Relaxed structures from a DFT study of interstitial Cl in amorphous InGaZnO4 of low density (5.24 g/cm³)

They can include metastable forms and reference structures, such as a clean host or a free molecule. Learned potentials proposed many of the starting structures, and made any amorphous part.

A periodic cell (ClGa24In24O96Zn24, charge -1), relaxed in r2SCAN:
169
Lattice="13.3354 0 0 0 13.3354 0 0 0 13.3354" pbc="T T T"
Ga 11.095 1.233 0.11
O 13.309 5.071 0.066
O 6.199 8.958 0.115
In 12.877 9.668 0.223
O 9.342 1.825 0.42
O 6.702 0.496 0.503
O 4.675 3.317 0.533
O 4.404 11.331 0.493
Ga 5.639 4.907 0.639
In 1.111 6.664 0.587
O 3.135 6.917 0.605
Zn 7.378 7.402 0.559
Ga 9.048 3.616 0.684
O 10.912 9.911 0.835
Zn 4.99 13.065 0.844
Zn 0.165 3.392 0.903
O 7.252 3.943 1.106
Zn 6.153 2.254 1.158
Ga 2.007 0.882 1.316
O 8.813 12.309 1.432
O 1.812 2.688 1.493
O 11.51 0.222 1.649
O 0.122 8.197 1.595
In 5.548 10.048 1.724
O 3.68 0.523 1.983
In 10.735 11.608 1.964
In 3.433 3.735 2.206
O 12.159 2.92 2.272
O 4.942 5.293 2.338
O 7.731 6.737 2.348
O 9.602 4.271 2.354
O 3.958 8.908 2.42
O 12.888 10.763 2.426
O 0.751 0.328 2.618
In 7.49 13.317 2.619
O 2.044 5.395 2.656
In 3.67 6.865 2.729
Ga 12.473 1.232 2.863
Zn 7.764 4.868 2.898
O 5.863 11.904 2.899
O 6.279 1.615 3.045
O 2.443 11.422 3.035
Ga 11.217 4.254 3.179
O 12.496 5.626 3.197
Ga 13.136 9.015 3.204
O 6.812 9.318 3.29
Ga 0.716 11.922 3.265
Ga 2.932 9.738 3.676
In 4.039 12.645 3.81
Ga 0.757 4.939 3.889
Ga 7.543 7.729 3.871
O 10.356 11.294 3.98
O 4.028 3.093 4.158
O 1.377 8.943 4.156
O 11.942 8.445 4.42
Ga 5.81 2.663 4.478
O 0.825 3.188 4.479
O 6.921 4.093 4.464
O 11.95 1.149 4.604
O 8.066 0.023 4.668
O 3.475 7.292 4.811
O 4.151 10.51 4.814
In 6.474 10.706 4.774
Zn 12.093 6.521 4.949
O 8.984 8.234 4.912
Zn 10.425 9.547 4.873
O 11.327 4.141 5.011
O 0.199 11.935 5.038
O 2.871 0.344 5.133
O 6.518 6.798 5.17
Ga 9.434 12.252 5.244
In 2.518 2.332 5.331
O 0.704 5.848 5.54
Zn 12.529 2.758 5.599
Zn 1.713 7.598 5.594
O 8.969 5.497 5.72
O 5.529 12.389 5.755
Ga 12.34 13.144 5.774
Ga 7.178 5.194 5.912
O 8.259 10.999 5.858
Ga 6.869 0.25 6.167
O 5.959 1.895 6.2
In 4.924 7.713 6.242
Zn 1.651 12.668 6.199
Ga 9.42 7.148 6.358
Cl 9.283 2.026 6.465
Zn 10.207 4.248 6.538
O 6.161 9.494 6.547
O 10.75 12.611 6.489
O 11.206 6.813 6.656
In 4.366 10.765 6.908
O 0.23 0.457 6.991
O 10.376 9.572 7.008
Zn 0.859 4.562 7.057
O 1.971 2.894 7.202
O 0.871 8.317 7.176
O 12.705 3.188 7.516
O 3.612 8.863 7.484
In 8.142 9.697 7.461
O 2.491 11.644 7.546
In 12.121 8.42 7.619
O 7.083 4.585 7.653
O 8.334 7.651 7.773
Zn 11.085 11.239 7.784
O 7.566 13.184 7.825
O 5.121 6.441 7.864
Zn 1.338 10.146 8.01
Ga 0.777 1.737 8.215
In 5.832 2.49 8.301
O 12.743 10.373 8.364
O 10.157 4.171 8.453
O 1.649 5.346 8.639
In 8.887 1.061 8.885
O 4.784 11.097 8.949
Ga 8.416 4.213 8.984
Zn 3.805 5.459 8.971
In 6.839 6.73 8.95
In 1.502 7.412 9.039
Ga 11.649 3.133 9.135
O 5.143 0.623 9.175
O 2.234 1.049 9.213
O 4.422 3.672 9.166
In 3.379 12.731 9.231
O 7.98 10.63 9.322
O 7.606 2.61 9.396
O 12.765 7.532 9.429
In 6.455 12.311 9.54
In 4.178 8.866 9.561
O 10.761 11.922 9.586
O 10.617 1.659 9.667
O 1.974 9.421 9.722
O 13.117 1.884 9.802
Zn 3.094 2.607 9.932
O 3.299 6.98 10.043
O 8.097 5.614 10.135
O 6.179 8.369 10.062
Zn 0.882 4.429 10.16
O 12.325 4.452 10.282
Zn 12.42 10.825 10.263
Ga 9.201 11.552 10.393
Zn 11.729 0.294 10.517
O 8.203 13.159 10.612
O 13.287 12.438 10.817
O 1.916 3.31 11.243
Ga 12.313 7.764 11.161
O 3.051 12.099 11.23
O 6.015 11.329 11.414
O 11.738 9.515 11.548
Zn 0.615 1.934 11.635
Zn 9.15 6.276 11.623
In 7.12 9.504 11.552
Zn 1.894 9.22 11.652
O 3.871 9.224 11.753
O 11.07 6.686 11.862
O 8.806 10.834 12.029
Ga 4.326 11.009 12.046
Ga 1.337 12.29 11.986
In 11.66 4.668 12.208
O 0.55 7.883 12.203
O 10.628 13.272 12.232
O 8.544 8.009 12.357
O 9.63 4.562 12.595
Zn 9.966 9.332 12.63
O 12.322 2.481 12.797
Zn 4.541 7.681 12.833
O 1.172 10.656 12.811
In 8.547 13.187 12.816
O 1.377 0.53 12.945
O 5.972 6.318 12.942

A periodic cell (ClGa24In24O96Zn24, charge -1), relaxed in HSE06:
169
Lattice="13.3354 0 0 0 13.3354 0 0 0 13.3354" pbc="T T T"
Ga 11.093 1.245 0.109
O 13.304 5.077 0.077
O 6.197 8.958 0.138
In 12.858 9.708 0.222
O 9.344 1.853 0.404
O 6.689 0.518 0.499
In 1.091 6.686 0.545
O 4.438 11.321 0.483
O 4.67 3.327 0.566
O 3.098 6.939 0.641
Zn 7.37 7.394 0.573
Ga 9.049 3.637 0.687
Ga 5.628 4.913 0.663
O 10.901 9.957 0.819
Zn 4.983 13.066 0.831
Zn 0.17 3.398 0.916
O 7.256 3.964 1.109
Zn 6.163 2.273 1.172
Ga 2.009 0.89 1.312
O 8.79 12.354 1.42
O 1.823 2.691 1.504
O 0.078 8.198 1.543
O 11.491 0.223 1.643
In 5.549 10.046 1.738
O 3.671 0.501 1.979
In 10.694 11.628 1.952
In 3.43 3.742 2.231
O 12.167 2.909 2.282
O 4.919 5.31 2.346
O 9.612 4.269 2.356
O 7.735 6.748 2.37
O 12.894 10.757 2.411
O 3.986 8.897 2.451
O 0.738 0.312 2.587
In 7.466 13.319 2.629
O 2.059 5.376 2.707
In 3.645 6.864 2.755
Ga 12.468 1.216 2.855
Zn 7.784 4.875 2.91
O 5.851 11.909 2.909
O 2.441 11.406 3.029
O 6.298 1.632 3.056
Ga 11.22 4.233 3.19
O 12.494 5.603 3.224
Ga 13.142 9.008 3.166
Ga 0.717 11.914 3.244
O 6.818 9.342 3.303
Ga 2.938 9.733 3.68
In 4.02 12.634 3.798
Ga 0.757 4.929 3.914
Ga 7.543 7.748 3.882
O 10.332 11.29 3.953
O 1.391 8.893 4.097
O 4.035 3.083 4.169
O 11.95 8.451 4.381
Ga 5.82 2.67 4.493
O 0.838 3.187 4.509
O 6.916 4.109 4.475
O 11.964 1.122 4.594
O 8.065 0.02 4.665
O 3.488 7.301 4.832
O 4.131 10.53 4.827
In 6.464 10.716 4.784
Zn 12.106 6.548 4.944
O 8.989 8.241 4.914
Zn 10.437 9.544 4.857
O 11.308 4.086 5.011
O 0.221 11.931 5.02
O 2.879 0.351 5.117
O 6.526 6.815 5.181
Ga 9.435 12.248 5.232
In 2.53 2.331 5.339
Zn 12.531 2.732 5.602
O 0.702 5.849 5.551
Zn 1.712 7.596 5.59
O 8.978 5.516 5.726
O 5.537 12.382 5.768
Ga 12.356 13.122 5.761
Ga 7.189 5.212 5.913
O 8.249 11.016 5.858
Ga 6.873 0.246 6.17
O 5.965 1.893 6.21
Zn 1.668 12.67 6.19
In 4.936 7.717 6.255
Ga 9.431 7.164 6.36
Cl 9.278 1.995 6.481
Zn 10.181 4.224 6.526
O 6.162 9.5 6.536
O 10.768 12.581 6.459
O 11.217 6.847 6.647
In 4.37 10.761 6.915
O 0.236 0.448 6.977
O 10.386 9.574 7.001
Zn 0.861 4.546 7.063
O 1.97 2.874 7.201
O 0.876 8.331 7.175
In 8.147 9.71 7.442
O 12.711 3.17 7.523
O 3.643 8.865 7.497
O 2.499 11.646 7.545
O 7.099 4.607 7.645
In 12.13 8.431 7.624
O 8.344 7.677 7.769
Zn 11.076 11.24 7.795
O 7.541 13.222 7.847
O 5.152 6.462 7.878
Zn 1.335 10.158 8.027
Ga 0.774 1.717 8.214
In 5.825 2.458 8.311
O 10.149 4.149 8.446
O 12.737 10.371 8.375
O 1.649 5.359 8.632
In 8.859 1.079 8.909
O 4.779 11.107 8.942
Ga 8.409 4.226 8.971
Zn 3.826 5.457 8.958
In 6.865 6.76 8.952
In 1.51 7.418 9.026
Ga 11.642 3.113 9.129
O 4.422 3.656 9.138
O 5.136 0.615 9.204
O 2.237 1.033 9.205
In 3.38 12.723 9.238
O 7.978 10.678 9.265
O 7.59 2.63 9.393
O 12.777 7.539 9.417
In 6.448 12.302 9.539
In 4.187 8.852 9.565
O 10.745 11.903 9.602
O 10.604 1.645 9.653
O 1.99 9.412 9.716
O 13.105 1.848 9.793
Zn 3.103 2.591 9.929
O 3.3 6.98 10.02
Zn 0.88 4.438 10.143
O 8.107 5.63 10.119
O 6.191 8.383 10.068
O 12.324 4.412 10.291
Zn 12.403 10.825 10.273
Ga 9.173 11.552 10.391
Zn 11.711 0.282 10.514
O 8.186 13.161 10.634
O 13.272 12.428 10.85
O 1.91 3.306 11.217
Ga 12.33 7.76 11.151
O 3.049 12.081 11.229
O 6.013 11.302 11.396
Zn 0.615 1.932 11.62
Zn 9.164 6.274 11.618
Zn 1.896 9.222 11.645
In 7.108 9.484 11.587
O 11.757 9.498 11.568
O 11.089 6.673 11.831
O 3.876 9.214 11.753
O 8.794 10.782 11.993
Ga 4.331 10.996 12.04
Ga 1.34 12.288 11.991
In 11.673 4.67 12.206
O 0.58 7.851 12.153
O 10.6 13.295 12.237
O 8.54 7.988 12.378
O 9.655 4.573 12.609
Zn 9.964 9.319 12.625
O 12.33 2.479 12.807
O 1.162 10.65 12.806
In 8.534 13.258 12.819
O 1.401 0.528 12.938
Zn 4.52 7.677 12.864
O 5.948 6.319 12.965
